Relaxed structures from a DFT study of one NO molecule in phosphosilicate glass with one P to eight Si (modelled as Si32P4O74)

They can include metastable forms, forms that only their symmetry keeps from distorting, and reference structures, such as a clean host or a free molecule. Many lattices were held, and may come from another functional. Learned potentials proposed many of the starting structures, and made any amorphous part.

A cell of the film with one added NO (1 N, 75 O, 4 P and 32 Si atoms, net moment 1 μB), relaxed in r2SCAN+rVV10:
112
Lattice="11.5251 -0.2075 0.1174 -0.204 11.3472 0.2688 0.1155 0.2684 11.8634" pbc="T T T"
O 8.958 0.093 0.334
Si 1.594 0.385 0.279
O 1.07 5.932 0.294
Si 7.198 7.135 0.393
P 7.591 0.776 0.734
O 9.678 3.173 0.817
O 7.874 5.926 1.217
O 1.621 10.293 1.249
O 2.027 1.591 1.272
Si 3.103 2.807 1.259
O 7.306 8.479 1.314
O 6.462 10.964 1.463
O 2.437 4.199 1.748
Si 1.891 5.708 1.657
O 3.101 6.791 1.713
O 4.796 8.933 1.934
O 7.972 1.536 2.072
Si 6.314 9.473 2.122
Si 9.103 2.72 2.239
O 4.271 2.483 2.345
O 0.058 8.482 2.544
Si 1.234 9.592 2.645
Si 8.364 5.623 2.719
Si 3.733 7.94 2.659
O 0.84 5.946 2.847
O 8.46 4.012 2.942
O 9.781 6.341 2.913
O 10.293 2.119 3.142
Si 11.244 6.834 3.337
O 2.543 8.861 3.251
O 0.803 10.787 3.641
O 6.651 9.67 3.688
O 7.273 6.103 3.829
Si 4.644 2.816 3.881
O 4.455 7.203 3.891
O 5.411 4.228 3.99
O 5.64 1.709 4.49
O 0.87 2.906 4.488
Si 10.882 2.084 4.641
O 3.285 2.755 4.798
Si 6.452 5.128 4.848
O 11.284 6.928 4.934
O 11.008 0.546 5.15
Si 0.444 10.966 5.191
Si 6.627 9.648 5.307
P 2.011 3.362 5.472
Si 4.698 7.294 5.478
O 9.967 3.006 5.596
O 7.54 4.286 5.682
O 2.07 4.792 5.705
O 1.931 0.11 5.79
O 5.554 8.588 5.847
O 8.116 9.216 5.766
O 0.027 9.551 5.825
Si 6.263 1.248 5.913
O 5.554 5.989 5.892
O 6.177 11.003 6.047
O 7.772 1.769 6.175
O 3.254 7.506 6.184
Si 8.535 3.186 6.324
Si 11.339 7.776 6.271
O 1.768 2.491 6.776
O 9.908 7.697 7.009
O 5.317 1.847 7.096
O 0.993 7.375 7.084
Si 1.772 0.902 7.195
Si 8.818 8.886 7.177
P 2.482 7.255 7.507
O 9.485 10.268 7.711
O 8.828 3.632 7.849
O 0.387 0.443 7.917
O 2.955 0.554 8.202
O 2.889 6.074 8.244
O 7.754 8.397 8.264
O 2.716 8.585 8.342
Si 5.217 2.443 8.612
O 7.574 5.806 8.679
Si 10.617 10.509 8.821
O 3.878 3.322 8.914
O 6.483 3.367 8.909
Si 7.827 4.241 8.979
O 11.234 9.002 9.101
Si 7.276 7.269 9.287
O 5.673 7.446 9.447
N 6.99 11.107 9.398
O 5.035 1.18 9.626
Si 3.653 0.353 9.652
O 0.589 7.055 9.814
Si 2.918 8.867 9.941
O 3.858 10.149 10.108
O 1.983 4.637 10.239
O 9.98 10.985 10.204
Si 3.517 4.134 10.27
P 0.122 8.477 10.319
O 6.975 10.411 10.332
O 8.476 4.169 10.445
O 10.169 2.152 10.477
O 4.6 5.29 10.52
O 1.473 9.226 10.619
O 10.982 4.668 10.72
Si 0.837 5.665 10.688
Si 4.861 6.843 10.711
O 2.581 0.75 10.786
O 7.941 7.49 10.761
O 3.461 7.628 10.783
Si 10.283 0.688 11.137
Si 9.835 3.615 11.078
O 10.687 8.293 11.523
O 7.141 1.904 11.573
O 3.724 3.202 11.598
O 0.138 0.778 11.822
O 5.734 7.069 12.053

A cell of the film with one added NO (1 N, 75 O, 4 P and 32 Si atoms, net moment 1 μB), relaxed in r2SCAN+rVV10:
112
Lattice="11.5251 -0.2075 0.1174 -0.204 11.3472 0.2688 0.1155 0.2684 11.8634" pbc="T T T"
O 8.969 0.085 0.34
Si 1.598 0.386 0.28
O 1.065 5.926 0.301
Si 7.193 7.142 0.395
P 7.598 0.77 0.725
O 9.687 3.166 0.817
O 7.867 5.928 1.213
O 2.03 1.59 1.276
Si 3.106 2.807 1.267
O 7.303 8.482 1.322
O 1.612 10.293 1.252
O 6.462 10.967 1.458
Si 1.892 5.708 1.661
O 3.099 6.795 1.712
O 2.441 4.2 1.754
O 4.79 8.941 1.934
O 7.971 1.535 2.064
Si 6.309 9.48 2.123
Si 9.103 2.716 2.236
O 4.27 2.485 2.359
O 0.053 8.481 2.547
Si 1.227 9.592 2.648
Si 8.363 5.62 2.712
Si 3.73 7.945 2.658
O 8.454 4.01 2.934
O 0.845 5.948 2.854
O 9.784 6.331 2.9
O 10.286 2.116 3.149
Si 11.242 6.83 3.336
O 2.538 8.863 3.252
O 0.795 10.787 3.644
O 6.642 9.684 3.689
O 7.278 6.105 3.825
Si 4.645 2.824 3.893
O 4.456 7.208 3.889
O 5.405 4.24 4
O 5.649 1.724 4.5
O 0.871 2.892 4.489
Si 10.879 2.081 4.646
O 3.287 2.758 4.813
Si 6.455 5.137 4.85
O 11.271 6.921 4.933
O 11.001 0.543 5.157
Si 0.437 10.963 5.194
Si 6.62 9.656 5.308
P 2.005 3.357 5.479
Si 4.695 7.302 5.476
O 9.971 3.01 5.601
O 7.542 4.291 5.683
O 2.051 4.786 5.712
O 1.926 0.103 5.794
O 5.534 8.608 5.845
O 8.106 9.213 5.765
O 0.022 9.544 5.823
Si 6.269 1.257 5.921
O 5.566 6.008 5.893
O 6.183 11.013 6.055
O 7.778 1.777 6.189
O 3.246 7.496 6.179
Si 8.54 3.195 6.33
Si 11.331 7.77 6.27
O 1.762 2.483 6.782
O 9.9 7.691 7.007
O 5.322 1.848 7.107
O 0.985 7.369 7.082
Si 1.771 0.894 7.199
Si 8.812 8.884 7.173
P 2.475 7.248 7.503
O 9.491 10.261 7.704
O 0.39 0.431 7.926
O 8.831 3.646 7.853
O 2.957 0.549 8.204
O 2.881 6.068 8.242
O 7.748 8.396 8.261
O 2.712 8.58 8.335
Si 5.221 2.441 8.624
O 7.567 5.809 8.686
Si 10.615 10.499 8.821
O 3.883 3.323 8.923
O 6.489 3.363 8.919
Si 7.828 4.246 8.986
O 11.224 8.989 9.105
Si 7.27 7.274 9.289
O 7.087 11.084 9.272
O 5.667 7.449 9.447
O 5.035 1.178 9.633
Si 3.658 0.349 9.653
O 0.592 7.05 9.82
Si 2.916 8.864 9.934
O 3.863 10.142 10.099
O 1.991 4.635 10.248
O 9.974 10.977 10.204
Si 3.524 4.132 10.28
P 0.123 8.472 10.323
N 6.975 10.466 10.252
O 10.157 2.147 10.471
O 8.48 4.177 10.451
O 4.606 5.29 10.526
O 1.472 9.229 10.612
O 10.989 4.657 10.717
Si 0.84 5.659 10.692
Si 4.857 6.846 10.712
O 2.592 0.744 10.792
O 7.936 7.499 10.763
O 3.452 7.623 10.778
Si 10.285 0.685 11.133
Si 9.837 3.611 11.078
O 10.694 8.289 11.533
O 7.161 1.898 11.556
O 3.734 3.203 11.609
O 0.145 0.786 11.809
O 5.728 7.08 12.054

A cell of the film with one added NO (1 N, 75 O, 4 P and 32 Si atoms, net moment 1 μB), relaxed in r2SCAN+rVV10:
112
Lattice="11.5251 -0.2075 0.1174 -0.204 11.3472 0.2688 0.1155 0.2684 11.8634" pbc="T T T"
Si 1.632 0.37 0.253
O 1.073 5.947 0.324
O 9.012 0.103 0.35
Si 7.184 7.109 0.42
P 7.625 0.758 0.734
O 9.631 3.19 0.84
Si 3.121 2.801 1.231
O 7.869 5.892 1.223
O 1.585 10.27 1.232
O 2.07 1.562 1.264
O 7.29 8.436 1.365
O 6.505 10.931 1.441
O 2.443 4.182 1.748
Si 1.903 5.697 1.676
O 3.113 6.78 1.728
O 4.784 8.946 1.923
O 7.972 1.511 2.085
Si 6.306 9.465 2.138
O 4.341 2.497 2.267
Si 9.085 2.711 2.261
O 0.046 8.461 2.592
Si 1.213 9.586 2.64
Si 8.364 5.6 2.727
Si 3.728 7.95 2.658
O 0.868 5.935 2.881
O 9.798 6.287 2.894
O 8.424 3.99 2.973
O 10.294 2.128 3.152
O 2.533 8.868 3.242
Si 11.245 6.799 3.36
O 0.788 10.802 3.616
O 6.61 9.686 3.708
Si 4.679 2.821 3.812
O 7.283 6.11 3.834
O 4.467 7.233 3.892
O 5.391 4.257 3.967
O 5.689 1.739 4.444
O 0.86 2.927 4.512
Si 10.878 2.097 4.654
O 3.283 2.693 4.661
Si 6.438 5.138 4.839
O 11.235 6.857 4.964
O 11.018 0.561 5.158
Si 0.415 10.946 5.167
Si 6.586 9.667 5.329
P 2.075 3.306 5.435
Si 4.686 7.303 5.482
O 9.942 3.01 5.598
O 7.504 4.27 5.673
O 2.187 4.724 5.721
O -0.079 9.528 5.726
O 8.073 9.245 5.796
Si 6.247 1.277 5.893
O 5.551 6.002 5.887
O 5.522 8.602 5.878
O 6.119 11.026 6.059
O 1.713 11.34 6.062
O 7.763 1.759 6.193
O 3.232 7.487 6.171
Si 8.509 3.188 6.324
Si 11.284 7.771 6.261
O 1.907 2.393 6.713
O 5.288 1.916 7.047
O 9.866 7.707 7.027
O 0.979 7.477 7.08
Si 1.816 0.825 7.18
Si 8.8 8.922 7.197
P 2.457 7.277 7.499
O 9.508 10.299 7.682
O 8.776 3.652 7.846
N -0.003 4.841 7.799
O 0.415 0.452 7.92
O 0.062 3.702 8.031
O 2.99 0.468 8.194
O 2.802 6.073 8.231
O 7.752 8.472 8.321
O 2.763 8.588 8.335
Si 5.19 2.474 8.582
O 7.582 5.856 8.684
Si 10.614 10.544 8.815
O 3.826 3.311 8.899
O 6.429 3.433 8.895
Si 7.791 4.281 8.978
O 11.215 9.036 9.124
Si 7.277 7.312 9.312
O 5.672 7.471 9.471
Si 3.722 0.323 9.638
O 5.082 1.181 9.563
O 0.579 7.102 9.855
Si 2.954 8.872 9.934
O 3.937 10.122 10.11
Si 3.478 4.146 10.245
O 9.941 11.05 10.169
O 1.946 4.66 10.253
P 0.142 8.537 10.342
O 8.445 4.191 10.442
O 10.163 2.204 10.496
O 4.577 5.294 10.469
O 1.509 9.278 10.582
Si 0.812 5.701 10.715
Si 4.852 6.836 10.715
O 2.67 0.719 10.792
O 10.936 4.736 10.797
O 7.933 7.513 10.795
O 3.451 7.622 10.791
Si 10.302 0.726 11.119
Si 9.8 3.654 11.105
O 7.18 1.881 11.566
O 3.707 3.215 11.565
O 10.741 8.393 11.574
O 0.192 0.807 11.739
O 5.724 7.029 12.065

A cell of the film with one added NO (1 N, 75 O, 4 P and 32 Si atoms, net moment 1 μB), relaxed in r2SCAN+rVV10:
112
Lattice="11.5251 -0.2075 0.1174 -0.204 11.3472 0.2688 0.1155 0.2684 11.8634" pbc="T T T"
Si 1.631 0.371 0.255
O 1.071 5.943 0.323
O 9.009 0.092 0.351
Si 7.183 7.104 0.427
P 7.627 0.753 0.74
O 9.626 3.202 0.84
Si 3.121 2.802 1.229
O 7.863 5.888 1.235
O 1.585 10.271 1.234
O 2.071 1.564 1.265
O 7.289 8.433 1.369
O 6.504 10.93 1.451
Si 1.899 5.694 1.678
O 3.107 6.779 1.731
O 2.443 4.181 1.751
O 4.781 8.944 1.925
O 7.982 1.507 2.089
Si 6.304 9.461 2.143
O 4.346 2.493 2.258
Si 9.09 2.712 2.261
O 0.042 8.461 2.586
Si 1.21 9.585 2.641
Si 8.357 5.595 2.74
Si 3.725 7.949 2.66
O 0.856 5.931 2.878
O 9.787 6.292 2.913
O 8.426 3.985 2.982
O 10.308 2.131 3.142
O 2.529 8.867 3.244
Si 11.24 6.801 3.362
O 0.784 10.799 3.619
O 6.606 9.679 3.714
Si 4.677 2.806 3.807
O 7.272 6.097 3.845
O 4.465 7.233 3.893
O 5.37 4.25 3.974
O 5.697 1.733 4.439
O 0.855 2.946 4.519
Si 10.878 2.103 4.65
O 3.276 2.649 4.647
Si 6.419 5.128 4.846
O 11.248 6.87 4.966
O 11.021 0.568 5.157
Si 0.421 10.956 5.171
Si 6.581 9.662 5.335
P 2.09 3.309 5.421
Si 4.678 7.3 5.484
O 9.922 3.014 5.575
O 7.479 4.254 5.683
O 2.249 4.727 5.678
O -0.054 9.537 5.75
O 8.07 9.246 5.803
Si 6.243 1.271 5.893
O 5.535 5.995 5.893
O 5.522 8.594 5.884
O 6.109 11.02 6.062
O 1.72 11.37 6.057
O 7.76 1.747 6.205
O 3.222 7.499 6.168
Si 8.5 3.18 6.322
Si 11.294 7.777 6.268
O 1.908 2.42 6.719
O 5.281 1.916 7.041
O 9.871 7.713 7.024
O 0.975 7.456 7.091
Si 1.816 0.845 7.18
Si 8.803 8.926 7.201
P 2.46 7.276 7.501
O 9.511 10.303 7.682
O 8.784 3.651 7.842
O 0.073 4.851 7.791
O 0.417 0.457 7.915
N 11.528 3.497 8.1
O 2.988 0.484 8.195
O 2.829 6.078 8.23
O 7.764 8.473 8.333
O 2.753 8.591 8.335
Si 5.19 2.477 8.576
O 7.586 5.856 8.68
Si 10.62 10.547 8.813
O 3.829 3.318 8.895
O 6.434 3.433 8.883
Si 7.795 4.281 8.972
O 11.222 9.038 9.119
Si 7.284 7.31 9.317
O 5.679 7.473 9.474
Si 3.72 0.33 9.637
O 5.08 1.187 9.563
O 0.577 7.098 9.851
Si 2.952 8.875 9.934
O 3.932 10.127 10.104
Si 3.478 4.152 10.24
O 1.947 4.667 10.243
O 9.949 11.047 10.171
P 0.14 8.535 10.337
O 8.445 4.191 10.437
O 10.151 2.198 10.504
O 4.58 5.296 10.469
O 1.507 9.274 10.588
Si 0.811 5.7 10.715
Si 4.855 6.838 10.715
O 2.667 0.721 10.793
O 10.938 4.729 10.788
O 7.936 7.501 10.802
O 3.455 7.627 10.79
Si 10.3 0.722 11.123
Si 9.797 3.654 11.104
O 7.182 1.879 11.573
O 3.701 3.219 11.56
O 10.735 8.388 11.566
O 0.19 0.809 11.744
O 5.723 7.028 12.068

A cell of the film with one added NO (1 N, 75 O, 4 P and 32 Si atoms, net moment 1 μB), relaxed in r2SCAN+rVV10:
112
Lattice="11.5251 -0.2075 0.1174 -0.204 11.3472 0.2688 0.1155 0.2684 11.8634" pbc="T T T"
O 8.905 0.372 0.112
Si 1.605 0.352 0.221
O 1.059 5.976 0.253
Si 7.138 7.075 0.429
N 6.254 3.362 0.701
O 9.677 3.252 0.764
O 1.906 1.599 1.217
Si 2.968 2.824 1.228
O 7.835 5.839 1.192
O 1.639 10.286 1.229
O 7.23 8.346 1.436
P 8.351 0.111 1.552
Si 1.833 5.739 1.642
O 6.697 10.891 1.573
O 3.065 6.796 1.716
O 2.333 4.213 1.756
O 4.737 8.972 1.859
O 8.082 1.57 2.087
Si 9.183 2.784 2.21
Si 6.27 9.411 2.19
O 4.157 2.462 2.289
O 0.026 8.535 2.538
Si 3.701 7.973 2.629
Si 1.215 9.623 2.632
Si 8.34 5.63 2.709
O 8.991 10.638 2.68
O 0.757 5.986 2.804
O 9.713 6.428 2.882
O 8.52 4.033 2.962
O 10.431 2.218 3.055
O 2.511 8.87 3.246
Si 11.185 6.893 3.312
O 0.838 10.842 3.617
Si 4.587 2.798 3.812
O 7.224 6.085 3.8
O 6.402 9.585 3.783
O 5.361 4.209 3.888
O 4.473 7.275 3.859
O 5.592 1.69 4.415
O 0.852 3.001 4.52
Si 10.892 2.126 4.594
O 3.259 2.75 4.766
Si 6.376 5.101 4.785
O 11.24 6.95 4.913
O 11.022 0.597 5.11
Si 0.445 11.005 5.157
Si 6.474 9.623 5.391
O 9.886 2.992 5.511
P 2.027 3.404 5.473
Si 4.629 7.275 5.46
O 7.442 4.242 5.631
O 2.148 4.83 5.702
O 1.925 0.145 5.776
O 5.464 5.942 5.83
O 7.977 9.229 5.813
O 0.025 9.584 5.779
Si 6.173 1.256 5.866
O 5.454 8.537 5.992
O 7.701 1.729 6.129
O 3.146 7.456 6.095
O 6.009 11.001 6.094
Si 8.462 3.152 6.249
Si 11.296 7.82 6.237
O 1.789 2.535 6.774
O 5.245 1.949 7.018
O 9.862 7.753 6.969
O 0.925 7.407 7.079
Si 1.775 0.943 7.175
Si 8.774 8.937 7.173
P 2.425 7.268 7.455
O 9.481 10.334 7.6
O 8.766 3.607 7.772
O 0.376 0.516 7.883
O 2.95 0.591 8.193
O 2.836 6.108 8.222
O 2.725 8.614 8.247
O 7.799 8.469 8.357
Si 5.152 2.523 8.542
O 7.697 5.843 8.719
Si 10.571 10.601 8.741
O 6.395 3.489 8.839
O 3.784 3.338 8.885
Si 7.813 4.248 8.919
O 11.193 9.108 9.075
Si 7.316 7.295 9.325
O 5.703 7.397 9.428
Si 3.715 0.376 9.608
O 5.08 1.24 9.551
O 0.594 7.183 9.793
Si 2.953 8.92 9.839
O 3.942 10.17 9.986
O 9.851 11.139 10.059
Si 3.383 4.169 10.219
O 1.848 4.676 10.162
P 0.147 8.616 10.285
O 10.422 2.283 10.44
O 8.431 3.987 10.386
O 4.484 5.304 10.474
O 1.52 9.355 10.503
Si 0.774 5.773 10.641
O 10.85 4.893 10.668
Si 4.827 6.839 10.67
O 3.462 7.687 10.714
O 2.697 0.733 10.802
O 7.92 7.519 10.823
Si 10.331 0.779 11.017
Si 9.872 3.682 11.028
O 10.759 8.461 11.526
O 3.56 3.252 11.56
O 0.169 0.655 11.659
O 6.417 2.72 11.839
O 5.683 7.011 12.032

A cell of the film with one added NO (1 N, 75 O, 4 P and 32 Si atoms, net moment 1 μB), relaxed in r2SCAN+rVV10:
112
Lattice="11.5251 -0.2075 0.1174 -0.204 11.3472 0.2688 0.1155 0.2684 11.8634" pbc="T T T"
O 8.898 0.368 0.113
Si 1.596 0.342 0.218
O 1.052 5.971 0.248
Si 7.148 7.089 0.421
O 9.686 3.258 0.754
O 6.242 3.56 0.823
O 1.871 1.603 1.205
Si 2.949 2.813 1.236
O 7.854 5.859 1.186
O 1.651 10.284 1.236
O 7.233 8.365 1.421
P 8.336 0.127 1.554
Si 1.827 5.737 1.637
O 6.682 10.904 1.577
O 3.061 6.791 1.712
O 2.324 4.21 1.754
O 4.736 8.966 1.855
O 8.071 1.595 2.068
Si 9.191 2.79 2.2
Si 6.266 9.417 2.185
O 4.117 2.435 2.309
O 0.028 8.542 2.543
Si 3.702 7.965 2.627
Si 1.224 9.623 2.638
Si 8.343 5.64 2.706
O 8.971 10.664 2.696
O 0.749 5.987 2.795
O 9.707 6.449 2.9
O 10.434 2.21 3.042
O 8.537 4.044 2.951
Si 11.187 6.899 3.316
O 2.514 8.862 3.25
O 0.852 10.842 3.623
Si 4.573 2.785 3.82
O 7.211 6.077 3.788
O 6.4 9.578 3.779
O 5.355 4.193 3.877
O 4.473 7.265 3.855
O 5.578 1.676 4.421
O 0.852 2.988 4.518
Si 10.891 2.116 4.584
O 3.259 2.758 4.795
Si 6.37 5.088 4.772
O 11.258 6.949 4.916
O 11.019 0.588 5.104
Si 0.449 11.004 5.161
Si 6.478 9.613 5.386
O 9.88 2.981 5.493
P 2.014 3.404 5.483
Si 4.632 7.263 5.457
O 7.441 4.231 5.614
O 2.117 4.831 5.71
O 1.922 0.15 5.786
O 5.459 5.925 5.822
O 7.985 9.223 5.801
O 0.032 9.582 5.782
Si 6.168 1.243 5.869
O 5.466 8.52 5.988
O 7.695 1.721 6.128
O 3.152 7.449 6.097
O 6.011 10.987 6.094
Si 8.459 3.143 6.236
Si 11.304 7.818 6.24
O 1.77 2.538 6.786
O 5.241 1.928 7.025
O 9.868 7.747 6.965
O 0.932 7.405 7.084
Si 1.767 0.945 7.186
Si 8.777 8.929 7.165
P 2.432 7.264 7.458
O 9.482 10.325 7.597
O 8.775 3.605 7.755
O 0.37 0.511 7.894
O 2.946 0.595 8.2
O 2.84 6.103 8.227
O 2.734 8.61 8.249
O 7.795 8.46 8.342
Si 5.157 2.515 8.546
O 7.713 5.837 8.72
Si 10.565 10.592 8.743
O 6.403 3.487 8.809
O 3.793 3.334 8.895
Si 7.822 4.239 8.905
O 11.191 9.101 9.079
Si 7.321 7.289 9.318
O 5.707 7.378 9.423
Si 3.714 0.375 9.613
O 5.082 1.237 9.561
O 0.599 7.176 9.788
Si 2.957 8.916 9.841
O 3.941 10.169 9.989
O 9.833 11.126 10.057
Si 3.393 4.158 10.232
O 1.857 4.666 10.17
P 0.151 8.606 10.285
O 10.437 2.265 10.444
O 8.439 3.96 10.371
O 4.487 5.297 10.493
O 1.522 9.346 10.504
O 10.856 4.879 10.644
Si 0.778 5.764 10.634
Si 4.834 6.833 10.672
O 3.471 7.685 10.715
O 2.693 0.729 10.805
O 7.926 7.529 10.813
Si 10.325 0.76 11.018
Si 9.883 3.668 11.017
O 10.764 8.446 11.528
O 3.567 3.24 11.574
O 0.16 0.614 11.654
N 6.445 3.035 11.837
O 5.695 7.014 12.03

A cell of the film with one added NO (1 N, 75 O, 4 P and 32 Si atoms, net moment 1 μB), relaxed in r2SCAN+rVV10:
112
Lattice="11.5251 -0.2075 0.1174 -0.204 11.3472 0.2688 0.1155 0.2684 11.8634" pbc="T T T"
Si 1.636 0.355 0.248
O 8.986 0.1 0.298
O 1.046 5.945 0.332
Si 7.173 7.136 0.452
P 7.613 0.765 0.713
O 9.704 3.19 0.819
O 2.03 1.574 1.246
O 7.845 5.906 1.244
O 1.662 10.277 1.246
Si 3.106 2.791 1.255
O 7.293 8.456 1.41
O 6.503 10.947 1.469
O 2.439 4.184 1.736
Si 1.89 5.691 1.678
O 3.093 6.783 1.734
O 4.78 8.938 1.91
O 7.984 1.548 2.038
Si 9.119 2.72 2.231
Si 6.286 9.483 2.165
O 4.27 2.476 2.347
O 0.154 8.409 2.479
Si 1.274 9.566 2.635
Si 8.381 5.613 2.732
Si 3.746 7.935 2.662
O 0.854 5.887 2.89
O 9.807 6.326 2.876
O 8.475 4.003 2.953
O 10.3 2.111 3.14
N 9.301 10.334 3.078
Si 11.271 6.806 3.324
O 2.58 8.867 3.282
O 9.391 9.275 3.553
O 0.802 10.743 3.635
O 6.505 9.702 3.752
Si 4.649 2.835 3.875
O 7.313 6.1 3.86
O 4.493 7.205 3.886
O 5.402 4.257 3.979
O 5.664 1.743 4.481
O 0.869 2.89 4.491
Si 10.882 2.067 4.64
O 3.29 2.767 4.793
Si 6.455 5.131 4.854
O 11.268 6.95 4.917
O 11.017 0.526 5.136
Si 0.463 10.952 5.185
Si 6.495 9.67 5.373
P 2.01 3.359 5.47
Si 4.659 7.276 5.486
O 9.955 2.974 5.6
O 7.517 4.253 5.684
O 2.051 4.79 5.699
O 1.95 0.12 5.769
O 7.979 9.234 5.836
Si 6.234 1.285 5.925
O 5.566 6.003 5.898
O 5.425 8.609 5.917
O 0.059 9.549 5.852
O 3.182 7.409 6.144
O 6.063 11.031 6.113
O 7.762 1.745 6.21
Si 8.527 3.168 6.334
Si 11.309 7.78 6.266
O 1.781 2.49 6.776
O 9.855 7.721 6.961
O 5.293 1.944 7.074
O 0.934 7.341 7.095
Si 1.794 0.898 7.183
Si 8.78 8.915 7.192
P 2.432 7.204 7.489
O 9.502 10.293 7.651
O 8.822 3.646 7.849
O 0.411 0.434 7.904
O 2.98 0.554 8.186
O 2.832 6.034 8.246
O 2.713 8.546 8.294
O 7.788 8.457 8.36
Si 5.219 2.479 8.613
O 7.625 5.846 8.719
Si 10.611 10.521 8.786
O 3.868 3.327 8.94
O 6.472 3.424 8.91
Si 7.836 4.267 8.988
O 11.202 9.005 9.091
Si 7.3 7.299 9.344
O 5.692 7.452 9.478
Si 3.715 0.337 9.618
O 5.091 1.17 9.572
O 0.601 7.088 9.844
Si 2.933 8.865 9.884
O 3.908 10.124 10.027
O 9.941 11.021 10.145
Si 3.517 4.143 10.293
O 1.985 4.654 10.292
P 0.138 8.522 10.316
O 10.225 2.175 10.48
O 8.483 4.152 10.452
O 4.6 5.301 10.535
O 1.497 9.281 10.552
O 10.977 4.709 10.714
Si 0.837 5.693 10.714
Si 4.856 6.855 10.729
O 2.671 0.717 10.786
O 7.934 7.524 10.831
O 3.45 7.635 10.763
Si 10.311 0.691 11.099
Si 9.857 3.63 11.079
O 7.144 1.867 11.541
O 10.733 8.371 11.545
O 3.747 3.196 11.604
O 0.185 0.721 11.743
O 5.71 7.085 12.084

A cell of the film with one added NO (1 N, 75 O, 4 P and 32 Si atoms, net moment 1 μB), relaxed in r2SCAN+rVV10:
112
Lattice="11.5251 -0.2075 0.1174 -0.204 11.3472 0.2688 0.1155 0.2684 11.8634" pbc="T T T"
Si 1.628 0.353 0.245
O 8.978 0.102 0.285
O 1.047 5.946 0.334
Si 7.185 7.135 0.445
P 7.608 0.762 0.711
O 9.695 3.177 0.819
O 2.026 1.565 1.249
O 7.866 5.909 1.236
O 1.641 10.271 1.242
Si 3.097 2.786 1.255
O 7.295 8.452 1.407
O 6.498 10.94 1.459
O 2.423 4.174 1.742
Si 1.896 5.689 1.675
O 3.116 6.763 1.718
O 4.777 8.935 1.909
O 7.986 1.526 2.045
Si 9.114 2.707 2.234
Si 6.287 9.478 2.158
O 4.266 2.474 2.344
O 0.103 8.43 2.49
Si 1.256 9.562 2.632
Si 8.381 5.6 2.729
Si 3.744 7.924 2.652
O 8.456 3.988 2.947
O 0.876 5.918 2.893
O 9.817 6.286 2.893
O 10.299 2.106 3.143
O 9.235 10.36 3.099
Si 11.267 6.807 3.333
O 2.556 8.836 3.257
O 0.808 10.739 3.641
N 9.506 9.374 3.66
O 6.509 9.7 3.745
O 7.308 6.093 3.85
Si 4.644 2.831 3.872
O 4.487 7.207 3.885
O 5.399 4.252 3.976
O 5.657 1.738 4.48
O 0.864 2.897 4.495
Si 10.882 2.062 4.643
O 3.285 2.765 4.789
Si 6.453 5.126 4.849
O 11.282 6.958 4.924
O 11.025 0.522 5.142
Si 0.473 10.95 5.193
Si 6.498 9.669 5.366
P 2.009 3.364 5.469
Si 4.659 7.274 5.483
O 9.952 2.967 5.601
O 7.517 4.251 5.68
O 2.059 4.794 5.695
O 1.963 0.137 5.764
O 7.989 9.238 5.819
Si 6.229 1.282 5.924
O 5.564 5.999 5.893
O 5.435 8.603 5.913
O 0.105 9.549 5.887
O 3.185 7.413 6.146
O 6.064 11.028 6.109
O 7.756 1.744 6.21
Si 8.523 3.165 6.333
Si 11.324 7.782 6.276
O 1.782 2.499 6.778
O 9.863 7.727 6.958
O 5.289 1.94 7.075
O 0.939 7.322 7.106
Si 1.798 0.905 7.181
Si 8.784 8.917 7.183
P 2.44 7.201 7.493
O 9.505 10.294 7.645
O 8.818 3.644 7.848
O 0.414 0.435 7.898
O 2.98 0.561 8.188
O 2.853 6.034 8.249
O 2.714 8.545 8.296
O 7.784 8.455 8.342
Si 5.214 2.481 8.613
O 7.629 5.848 8.714
Si 10.614 10.522 8.779
O 3.863 3.328 8.94
O 6.466 3.429 8.906
Si 7.833 4.268 8.985
O 11.204 9.007 9.091
Si 7.302 7.301 9.335
O 5.694 7.449 9.474
Si 3.714 0.339 9.62
O 5.089 1.176 9.577
O 0.596 7.089 9.847
Si 2.937 8.866 9.885
O 3.91 10.127 10.025
O 9.941 11.025 10.136
Si 3.509 4.146 10.291
O 1.977 4.657 10.286
P 0.139 8.525 10.317
O 10.218 2.179 10.473
O 8.477 4.154 10.451
O 4.594 5.301 10.538
O 1.5 9.28 10.552
O 10.969 4.712 10.726
Si 0.831 5.694 10.717
Si 4.861 6.853 10.728
O 2.668 0.714 10.788
O 7.94 7.53 10.821
O 3.457 7.64 10.765
Si 10.305 0.694 11.091
Si 9.85 3.629 11.08
O 10.735 8.38 11.547
O 7.133 1.878 11.554
O 3.732 3.198 11.602
O 0.178 0.729 11.738
O 5.723 7.077 12.079
